Relaxed surfaces of AsPt2 (I4/mmm)

Miller indices refer to the conventional cell with roughly a = 4.0 Å, c = 6.4 Å. A slab's termination, or an adsorbate's site, needn't be the most stable one. Unless it was free, the lattice is the bulk crystal's, which may come from another functional.

A (001) slab (10 As and 20 Pt atoms), relaxed in r2SCAN with the first 16 atoms held:
30
Lattice="5.4942 0 0 0 5.4942 0 0 0 31.3971" pbc="T T F"
Pt 1.374 1.374 12.263
Pt 4.121 1.374 12.263
Pt 1.374 4.121 12.263
Pt 4.121 4.121 12.263
As 0 0 13.981
As 2.747 2.747 13.981
Pt 1.374 1.374 15.699
Pt 4.121 1.374 15.699
Pt 1.374 4.121 15.699
Pt 4.121 4.121 15.699
As 2.747 0 17.416
As 0 2.747 17.416
Pt 1.374 1.374 19.134
Pt 4.121 1.374 19.134
Pt 1.374 4.121 19.134
Pt 4.121 4.121 19.134
As 0 0 7.446
Pt 1.408 1.409 8.879
Pt 4.086 1.409 8.879
Pt 1.408 4.085 8.879
Pt 4.086 4.085 8.879
As 2.747 0 10.488
As 0 2.747 10.509
As 0 0 20.888
As 2.747 2.747 20.909
Pt 1.408 1.338 22.518
Pt 4.086 1.338 22.518
Pt 1.408 4.156 22.518
Pt 4.086 4.156 22.518
As 0 2.747 23.951

A (001) slab (5 As and 10 Pt atoms), relaxed in r2SCAN with the first 6 atoms held:
15
Lattice="3.885 0 0 0 3.885 0 0 0 29.6794" pbc="T T F"
Pt 1.943 0 12.263
Pt 0 1.943 12.263
As 0 0 13.981
Pt 1.943 0 15.699
Pt 0 1.943 15.699
As 1.943 1.943 17.416
As 0 0 7.222
Pt 1.943 0 8.756
Pt 0 1.943 8.756
As 1.943 1.943 10.567
Pt 1.943 0 19.078
Pt 0 1.943 19.078
As 0 0 20.874
Pt 1.943 0 22.382
Pt 0 1.943 22.382
